Relaxed crystal structures

SrHf3N4 (P63/mmc), relaxed in r2SCAN:
{"group": "P6_3/mmc", "cell": {"a": 3.255, "c": 22.298}, "sites": [["Sr", "2c", "1/3", "2/3", 0.25], ["Hf", "2a", 0, 0, 0], ["Hf", "4f", "1/3", "2/3", 0.6179], ["N", "4e", 0, 0, 0.1689], ["N", "4f", "1/3", "2/3", 0.0582]]}
